Relaxed structures: Pca21 Bi2MoO6(100) on Pm-3m SrTiO3(100)

1 cell of Bi2MoO6(100) on 6 of SrTiO3(100), with [001] along [011]; the film is strained by +2.3% and +0.8% in the plane and −0.6% along its normal. The learned potential PET-MAD placed the film on the substrate, for up to three pairs of terminations. DFT then relaxed up to 6 Å on each side of the interface, with the rest of the substrate held and the rest of the film rigid, and the same atoms of each slab alone.

The interface (Bi28Mo14O174Sr30Ti30), relaxed in r2SCAN+rVV10:
276
Lattice="3.902 3.902 0 -11.7059 11.7059 0 0 0 51.2" pbc="T T F"
O 0.046 1.98 6.59
O -1.913 3.937 6.583
O 1.989 3.937 6.583
O -3.856 5.881 6.59
O 0.046 5.881 6.59
O -5.815 7.839 6.583
O -1.913 7.839 6.583
O -7.758 9.783 6.59
O -3.856 9.783 6.59
O -9.717 11.741 6.583
O -5.815 11.741 6.583
O -7.758 13.685 6.59
Ti 1.89 1.905 6.677
Ti -2.012 5.806 6.677
Ti 1.89 5.806 6.677
Ti -5.914 9.708 6.677
Ti -2.012 9.708 6.677
Ti -5.914 13.61 6.677
Sr -0.035 3.886 8.418
Sr 3.867 3.886 8.418
Sr -3.937 7.787 8.418
Sr -0.035 7.787 8.418
Sr -7.839 11.69 8.418
Sr -3.937 11.69 8.418
O -1.932 1.957 8.518
O -5.834 5.859 8.518
O -1.932 5.859 8.518
O -9.736 9.761 8.518
O -5.834 9.761 8.518
O -9.736 13.663 8.518
Ti 1.908 1.948 10.486
O 0.022 1.952 10.468
O -1.923 3.902 10.469
O 1.979 3.902 10.469
Ti -1.994 5.85 10.486
Ti 1.908 5.85 10.486
O -3.88 5.854 10.468
O 0.022 5.854 10.468
O -5.825 7.804 10.469
O -1.923 7.804 10.469
O -7.782 9.756 10.468
Ti -5.896 9.752 10.486
O -3.88 9.756 10.468
Ti -1.994 9.752 10.486
O -9.727 11.707 10.469
O -5.825 11.707 10.469
O -7.782 13.658 10.468
Ti -5.896 13.654 10.486
Sr 0 0 12.408
O -1.951 1.951 12.408
O 1.951 1.951 12.408
Sr -3.902 3.902 12.408
Sr 0 3.902 12.408
O -5.853 5.853 12.408
O -1.951 5.853 12.408
Sr -7.804 7.804 12.408
Sr -3.902 7.804 12.408
O -9.755 9.755 12.408
O -5.853 9.755 12.408
Sr -7.804 11.706 12.408
Ti -1.951 1.951 14.358
O 0 1.951 14.358
Ti 1.951 1.951 14.358
O -1.951 3.902 14.358
O 1.951 3.902 14.358
Ti -5.853 5.853 14.358
O -3.902 5.853 14.358
Ti -1.951 5.853 14.358
O 0 5.853 14.358
O -5.853 7.804 14.358
O -1.951 7.804 14.358
Ti -9.755 9.755 14.358
O -7.804 9.755 14.358
Ti -5.853 9.755 14.358
O -3.902 9.755 14.358
O -9.755 11.706 14.358
O -5.853 11.706 14.358
O -7.804 13.657 14.358
Sr 0 0 16.309
O -1.951 1.951 16.309
O 1.951 1.951 16.309
Sr -3.902 3.902 16.309
Sr 0 3.902 16.309
O -5.853 5.853 16.309
O -1.951 5.853 16.309
Sr -7.804 7.804 16.309
Sr -3.902 7.804 16.309
O -9.755 9.755 16.309
O -5.853 9.755 16.309
Sr -7.804 11.706 16.309
Ti -1.951 1.951 18.261
O 0 1.951 18.261
Ti 1.951 1.951 18.261
O -1.951 3.902 18.261
O 1.951 3.902 18.261
Ti -5.853 5.853 18.261
O -3.902 5.853 18.261
Ti -1.951 5.853 18.261
O 0 5.853 18.261
O -5.853 7.804 18.261
O -1.951 7.804 18.261
Ti -9.755 9.755 18.261
O -7.804 9.755 18.261
Ti -5.853 9.755 18.261
O -3.902 9.755 18.261
O -9.755 11.706 18.261
O -5.853 11.706 18.261
O -7.804 13.657 18.261
Sr -3.896 3.903 20.18
Sr 0.027 3.878 20.169
Sr 3.871 3.919 20.183
O -5.797 5.832 20.184
O 1.902 5.895 20.179
Sr -3.929 7.817 20.191
O -5.902 9.791 20.197
Sr -7.807 11.709 20.183
Sr -3.877 11.672 20.173
O -9.675 13.63 20.18
O -1.974 5.839 20.251
O -5.882 13.636 20.253
O -0.006 1.964 21.962
O -3.931 9.759 22.008
O 1.956 3.894 22.092
Ti -1.932 5.867 22.124
O -5.854 7.79 22.099
Ti -9.754 9.772 22.123
Ti 1.909 1.949 22.227
O 0.003 5.845 22.174
Ti 1.971 5.82 22.207
O -1.934 7.793 22.155
O -7.812 9.725 22.169
Ti -5.855 9.71 22.206
Ti -1.979 9.734 22.233
O -9.731 11.691 22.168
O -1.966 3.941 22.251
O -3.876 5.872 22.306
O -5.895 11.727 22.264
O -7.776 13.685 22.312
Sr -0.029 3.852 23.927
Sr -3.943 11.632 23.877
O -1.754 1.866 24.048
O 1.688 1.96 24.05
Sr -3.873 3.935 23.979
Sr -7.806 11.75 23.976
Sr 3.87 3.89 24.067
Sr -3.941 7.779 24.055
O -5.738 9.623 24.118
O -2.206 9.747 24.052
O -1.692 6.043 24.35
O -9.496 9.922 24.364
O -3.97 5.755 25.74
O -7.878 13.571 25.75
O -2.22 3.631 25.996
O -6.215 11.379 26.014
O 0.612 4.824 26.066
O -7.305 8.5 26.058
Bi -1.994 5.771 26.472
Mo -6.036 9.621 26.528
Bi -5.897 13.507 26.469
O -0.497 1.04 26.621
O -4.477 8.754 26.573
Mo 1.873 5.85 26.691
Bi -5.541 6.074 27.163
Bi -9.41 13.932 27.195
O -0.551 3.779 28.16
O -1.639 8.09 28.201
O -6.566 9.718 28.207
O -9.401 12.047 28.227
O -3.685 6.194 28.29
O -7.558 14.075 28.296
O 1.339 5.899 28.375
O -4.601 11.534 28.5
O -5.913 7.297 29.24
O 1.911 3.456 29.303
Bi -3.626 7.931 29.536
Mo 0.255 4.267 29.615
Bi -11.36 11.892 29.566
Bi -3.816 4.174 29.731
Mo -7.464 8.256 29.722
Bi -7.662 12.014 29.721
O -0.686 5.82 30.06
O -8.395 9.847 30.107
O -0.417 3.114 30.765
O -5.879 9.328 30.809
O -3.571 6.299 30.958
O -1.643 8.227 31.028
O -9.386 12.2 31.025
O -7.408 14.158 30.971
O -3.969 11.299 31.231
O 1.513 5.079 31.345
O -2.605 3.875 31.963
O -6.439 11.767 32.007
Bi -1.813 6.235 32.248
Bi -9.568 10.18 32.264
Mo -5.557 10.155 32.327
Mo -1.642 2.353 32.424
Bi -5.583 6.083 32.491
Bi -9.431 13.94 32.471
O -0.028 1.469 32.713
O -4.029 9.209 32.785
O -6.748 9.441 33.414
O -0.491 3.959 33.499
O -3.59 6.293 33.658
O -7.428 14.152 33.679
O -1.636 8.238 33.799
O -9.379 12.196 33.785
O 1.462 5.903 33.971
O -4.798 11.395 34.051
O -5.98 7.263 34.678
O 1.919 3.422 34.757
Mo 0.306 4.305 35.048
Bi -3.634 8.034 34.97
Bi -11.383 11.992 34.994
Mo -7.509 8.207 35.139
Bi -3.76 4.277 35.214
Bi -7.618 12.133 35.201
O -0.655 5.832 35.499
O -8.396 9.818 35.46
O -0.447 3.132 36.125
O -5.914 9.345 36.235
O -3.571 6.265 36.386
O -7.418 14.133 36.389
O -1.62 8.216 36.517
O -9.373 12.181 36.519
O -3.969 11.299 36.674
O 1.513 5.079 36.788
O -2.605 3.875 37.407
O -6.439 11.767 37.45
Bi -1.813 6.235 37.692
Bi -9.568 10.18 37.707
Mo -5.557 10.155 37.77
Mo -1.642 2.353 37.867
Bi -5.583 6.083 37.935
Bi -9.431 13.94 37.914
O -0.028 1.469 38.157
O -4.029 9.209 38.228
O -0.491 3.959 38.942
O -6.748 9.441 38.858
O -3.59 6.293 39.101
O -7.428 14.152 39.123
O -1.617 8.245 39.268
O -9.379 12.208 39.265
O 1.473 5.923 39.41
O -4.777 11.427 39.454
O 1.932 3.364 40.012
O -5.951 7.229 40.031
Bi 0.178 0.286 40.429
Bi -3.721 8.03 40.4
Mo 0.35 4.303 40.471
Mo -7.48 8.174 40.578
Bi -7.678 12.266 40.648
Bi -3.798 4.365 40.686
O -0.547 5.86 41.036
O -8.317 9.796 41.011
O -0.392 3.155 41.527
O -5.799 9.189 41.644
O -3.553 6.297 41.914
O -7.416 14.167 41.883
O 1.84 4.86 42.012
O -1.655 8.27 42.029
O -3.92 11.155 42.022
O -9.408 12.242 42.034
O -2.712 3.678 43.011
Bi -1.738 6.268 43.082
Bi -9.494 10.197 43.069
O -6.494 11.646 43.096
Mo -5.76 10.011 43.231
Mo -1.871 2.126 43.35
Bi -2.091 9.604 43.746
Bi -9.748 13.517 43.789
O -0.159 2.123 43.973
O -6.931 9.145 44.139
O -4.219 9.658 44.133
O 1.092 5.33 44.592
O -2.182 7.754 44.58
O -10.006 11.669 44.586
